Relaxed surfaces of SrWN3 (P21/c)

Miller indices refer to the conventional cell with roughly a = 4.6 Å, b = 11.3 Å, c = 5.6 Å, beta = 94.0°. A slab's termination, or an adsorbate's site, needn't be the most stable one. Unless it was free, the lattice is the bulk crystal's, which may come from another functional.

A (010) slab (24 N, 8 Sr and 8 W atoms), relaxed in r2SCAN+rVV10 with the first 16 atoms held:
40
Lattice="7.0164 0 0 1.5116 7.355 0 0 0 26.7105" pbc="T T F"
N 0.314 0.443 11.606
N 4.578 4.121 11.606
W 3.34 2.642 11.837
W 7.604 6.319 11.837
N 4.442 1.263 12.036
N 1.69 4.941 12.036
Sr 6.768 2.791 12.522
Sr 4.015 6.469 12.522
N 2.218 2.409 13.355
N 6.482 6.087 13.355
N 2.046 1.268 14.099
N 6.31 4.946 14.099
Sr 4.513 0.886 14.932
Sr 1.76 4.564 14.932
N 6.839 2.414 15.418
N 4.086 6.092 15.418
N 3.586 4.68 7.266
N 4.326 4.747 8.139
N 0.252 0.326 8.596
Sr 1.627 4.564 9.225
Sr 4.948 0.993 9.29
N 6.237 3.288 9.451
W 5.273 4.709 9.943
W 1.335 0.592 9.957
N 3.997 6.522 9.974
N 2.437 2.262 10.183
N 6.73 5.973 10.217
W 5.189 4.71 15.61
W 0.952 1.078 15.655
N 3.942 3.217 15.845
N 8.306 6.909 15.966
N 6.212 5.078 17.23
N 1.702 1.584 17.398
W 3.458 2.397 17.496
W 7.272 6.666 17.537
N 4.65 0.896 17.695
Sr 3.717 6.246 18.21
Sr 6.613 2.785 18.253
N 3.742 3.611 18.741
N 1.346 6.49 18.898

A (110) slab (36 N, 12 Sr and 12 W atoms), relaxed in r2SCAN+rVV10:
60
Lattice="5.6308 0 0 0.3175 12.2035 0 0 0 27.7233" pbc="T T F"
N 0.98 1.815 7.831
Sr 4.535 8.8 8.163
N 3.519 3.596 8.473
N 1.71 9.337 8.459
W 1.654 3.167 8.751
N 0.591 4.798 8.902
Sr 1.794 11.901 9.055
N 3.645 6.655 9.216
N 4.521 11.294 9.282
W 4.429 4.941 9.389
Sr 4.449 1.712 10.017
N 2.715 7.194 10.055
W 1.683 8.76 10.132
N 1.763 2.477 10.438
N 5.402 8.856 10.568
W 4.486 10.502 10.884
N 2.611 10.124 11.094
N 4.354 4.619 11.204
N 0.477 0.39 11.428
Sr 1.516 5.063 11.378
N 5.502 11.718 11.929
Sr 4.255 7.358 12.264
W 1.54 1.654 12.449
N 3.526 1.91 12.425
N 1.358 7.445 12.779
N 0.658 3.26 12.957
W 4.377 3.359 13.158
Sr 1.498 10.268 13.402
N 3.331 4.999 13.65
N 4.155 9.744 13.708
N 1.476 0.739 14.015
N 2.3 5.484 14.073
Sr 4.133 0.215 14.321
W 1.254 7.123 14.565
N 4.972 7.223 14.766
N 4.273 3.038 14.944
N 2.105 8.572 15.298
W 4.091 8.829 15.275
Sr 1.376 3.125 15.46
N 0.446 10.969 15.794
Sr 4.115 5.42 16.345
N 5.154 10.093 16.295
N 1.277 5.863 16.519
N 3.019 0.359 16.629
W 1.463 12.184 16.839
N 0.228 1.627 17.155
N 3.867 8.005 17.285
W 3.947 1.723 17.591
N 2.916 3.289 17.668
Sr 1.182 8.771 17.706
W 1.202 5.542 18.334
N 1.427 11.393 18.441
N 1.986 3.827 18.507
Sr 4.154 10.785 18.668
N 5.04 5.685 18.821
W 3.977 7.316 18.972
N 3.921 1.146 19.264
N 2.111 6.886 19.251
Sr 1.096 1.683 19.56
N 4.651 8.668 19.892

A (010) slab (24 N, 8 Sr and 8 W atoms), relaxed in r2SCAN+rVV10:
40
Lattice="5.6308 0 0 0.6349 9.1649 0 0 0 25.9669" pbc="T T F"
N 0.32 0.232 7.768
N 1.327 5.956 8.087
Sr 4.641 6.904 8.384
Sr 4.53 2.19 8.621
N 1.516 2.966 8.86
N 1.867 6.949 8.93
W 1.888 8.812 9.115
W 1.905 4.613 9.349
N 3.165 0.109 9.389
N 3.846 4.68 9.402
N 0.364 0.098 10.775
N 0.931 4.8 10.987
W 4.762 8.866 10.999
W 4.656 4.487 11.123
N 4.69 7.1 11.174
N 4.585 2.716 11.323
Sr 1.619 2.242 11.597
Sr 1.907 6.925 11.943
N 3.204 0.325 12.524
N 3.545 4.97 12.619
N 2.686 4.176 13.31
N 3.027 8.821 13.406
Sr 4.324 2.222 13.986
Sr 4.612 6.904 14.333
N 1.646 6.431 14.606
N 1.54 2.046 14.756
W 1.575 4.659 14.806
W 1.469 0.28 14.93
N 5.3 4.347 14.942
N 5.867 9.049 15.154
N 2.385 4.466 16.528
N 3.066 9.037 16.54
W 4.326 4.534 16.581
W 4.343 0.335 16.815
N 4.364 2.197 16.999
N 4.715 6.18 17.069
Sr 1.701 6.956 17.309
Sr 1.59 2.242 17.545
N 4.904 3.19 17.842
N 5.911 8.915 18.161

A (100) slab (36 N, 12 Sr and 12 W atoms), relaxed in r2SCAN+rVV10:
60
Lattice="5.6308 0 0 0 11.3105 0 0 0 29.1772" pbc="T T F"
Sr 4.316 6.832 7.971
N 1.437 7.531 8.027
N 4.252 9.435 8.027
Sr 1.5 10.134 7.971
N 0.501 0.44 9.636
N 3.316 5.215 9.636
W 1.432 7.561 9.804
W 4.247 9.404 9.804
N 3.231 2.095 9.941
N 0.416 3.56 9.941
N 5.152 7.744 10.171
N 2.337 9.222 10.171
W 1.374 1.954 10.334
W 4.19 3.701 10.334
N 2.471 6.075 10.253
N 5.287 10.891 10.253
N 1.294 1.724 12.1
N 4.109 3.931 12.1
Sr 4.087 1.074 12.33
Sr 1.272 4.582 12.33
Sr 3.989 6.928 12.334
Sr 1.174 10.038 12.334
N 1.127 7.324 12.734
N 3.942 9.641 12.734
N 0.115 0.343 14.182
N 2.93 5.312 14.182
N 3.05 2.106 14.427
N 0.234 3.55 14.427
W 1.05 7.548 14.508
W 3.866 9.418 14.508
W 1.13 1.892 14.669
W 3.945 3.763 14.669
N 4.761 7.761 14.75
N 1.946 9.205 14.75
N 2.066 5.998 14.995
N 4.881 10.967 14.995
N 1.054 1.669 16.443
N 3.869 3.986 16.443
Sr 3.822 1.273 16.843
Sr 1.007 4.382 16.843
Sr 3.724 6.729 16.847
Sr 0.908 10.237 16.847
N 0.887 7.38 17.077
N 3.702 9.586 17.077
W 0.806 7.61 18.843
W 3.622 9.356 18.843
N 5.34 0.42 18.925
N 2.524 5.236 18.925
N 2.659 2.089 19.006
N 5.475 3.567 19.006
N 4.58 7.751 19.236
N 1.765 9.215 19.236
W 0.748 1.906 19.373
W 3.564 3.749 19.373
N 1.68 6.096 19.542
N 4.495 10.87 19.542
Sr 3.495 1.177 21.206
N 0.743 1.876 21.151
N 3.559 3.78 21.151
Sr 0.68 4.478 21.206

A (121) slab (48 N, 16 Sr and 16 W atoms), relaxed in r2SCAN+rVV10 with the first 32 atoms held:
80
Lattice="7.5087 0 0 -1.4125 13.2349 0 0 0 27.5082" pbc="T T F"
N 5.599 10.327 11.732
W 5.067 12.15 11.9
N 1.394 7.208 12.066
Sr 3.412 9.014 12.132
Sr 0.454 2.341 12.223
W 1.847 5.364 12.177
Sr 1.182 12.679 12.348
Sr 5.732 6.006 12.44
W -0.212 9.655 12.394
N 0.242 7.811 12.505
W 4.078 2.869 12.672
N 3.546 4.692 12.839
N 0.719 4.829 13.44
N 5.776 2.591 13.573
N 5.52 12.901 13.587
N 2.949 1.995 13.728
N 3.147 11.24 13.78
N 0.576 0.334 13.921
N 0.32 10.644 13.935
N 5.377 8.406 14.068
N 2.551 8.543 14.669
W 2.018 10.365 14.836
N 5.855 5.424 15.003
W 6.308 3.579 15.114
Sr 0.364 7.229 15.068
Sr 4.914 0.556 15.16
W 4.249 7.871 15.331
Sr 5.642 10.894 15.285
Sr 2.684 4.221 15.377
N 4.702 6.027 15.442
W 1.03 1.085 15.609
N 0.497 2.907 15.776
N 3.508 6.294 8.116
N 3.293 1.823 8.182
N 4.042 12.104 8.359
N 0.368 2.527 8.772
N 1.047 12.375 8.871
W 1.95 1.072 8.962
N 6.518 5.915 8.97
N 4.39 8.967 9.011
W 4.776 7.01 9.111
Sr -1.107 10.996 9.213
Sr 3.472 4.048 9.29
N 3.254 9.552 9.296
Sr 5.65 1.188 9.381
Sr 1.508 7.294 9.431
W 2.757 11.512 9.368
W -0.28 4.175 9.53
N 1.293 4.665 10.506
N 2.5 1.487 10.697
N 6.022 3.627 10.728
N 4.041 6.776 10.755
N -1.389 13.062 10.793
N 3.676 2.092 11.005
N 3.329 12.271 11.044
N 0.902 10.167 11.12
N 5.194 3.068 16.389
N 2.768 0.964 16.464
N 2.42 11.143 16.504
N 7.485 0.173 16.715
N 2.055 6.459 16.753
N 0.074 9.607 16.78
N 3.596 11.747 16.811
N 4.803 8.57 17.003
W 6.376 9.06 17.978
W 3.339 1.722 18.14
Sr 4.588 5.941 18.077
Sr 0.446 12.047 18.127
N 2.843 3.683 18.212
Sr 2.624 9.186 18.218
Sr 7.203 2.239 18.296
W 1.32 6.225 18.397
N 1.707 4.268 18.497
N -0.422 7.32 18.539
W 4.147 12.163 18.546
N 5.049 0.859 18.637
N 5.728 10.708 18.736
N 2.054 1.131 19.149
N 2.803 11.411 19.326
N 2.588 6.941 19.392

A (010) slab (36 N, 12 Sr and 12 W atoms), relaxed in r2SCAN+rVV10 with the first 30 atoms held:
60
Lattice="5.6308 0 0 0.9524 13.7473 0 0 0 27.454" pbc="T T F"
N 0.527 0.131 11.606
N 0.845 4.713 11.606
N 1.162 9.296 11.606
W 4.572 4.402 11.837
W 4.889 8.984 11.837
W 5.207 13.567 11.837
N 4.506 2.638 12.036
N 4.824 7.22 12.036
N 5.141 11.803 12.036
Sr 1.635 2.276 12.522
Sr 1.952 6.859 12.522
Sr 2.27 11.441 12.522
N 3.253 0.376 13.355
N 3.571 4.959 13.355
N 3.888 9.541 13.355
N 2.695 4.206 14.099
N 3.013 8.789 14.099
N 3.33 13.371 14.099
Sr 4.314 2.306 14.932
Sr 4.631 6.889 14.932
Sr 4.949 11.471 14.932
N 1.442 1.945 15.418
N 1.76 6.527 15.418
N 2.077 11.109 15.418
W 1.376 0.181 15.617
W 1.694 4.763 15.617
W 2.011 9.346 15.617
N 5.421 4.452 15.848
N 5.738 9.034 15.848
N 6.056 13.617 15.848
N 5.256 4.581 7.666
N 0.484 4.629 8.481
N 1.231 9.525 8.634
N 1.478 13.616 8.682
Sr 4.394 2.326 9.249
Sr 5.458 11.536 9.154
Sr 4.742 6.825 9.261
N 1.655 2.466 9.907
N 1.969 6.852 9.896
W 1.478 0.578 9.993
W 1.682 4.66 9.971
W 2.044 8.746 9.987
N 3.332 0.004 10.149
N 3.645 4.644 10.199
N 3.914 9.318 10.202
N 2.616 4.579 17.305
N 2.987 9.012 17.252
N 3.255 13.686 17.255
N 4.293 2.117 17.547
W 4.471 4.005 17.461
W 4.857 9.584 17.467
W 5.218 13.67 17.483
N 4.931 11.478 17.558
Sr 1.554 2.257 18.205
Sr 2.158 11.505 18.193
Sr 1.442 6.794 18.3
N 5.422 4.714 18.772
N 5.669 8.805 18.82
N 6.416 13.701 18.973
N 0.692 0.001 19.788
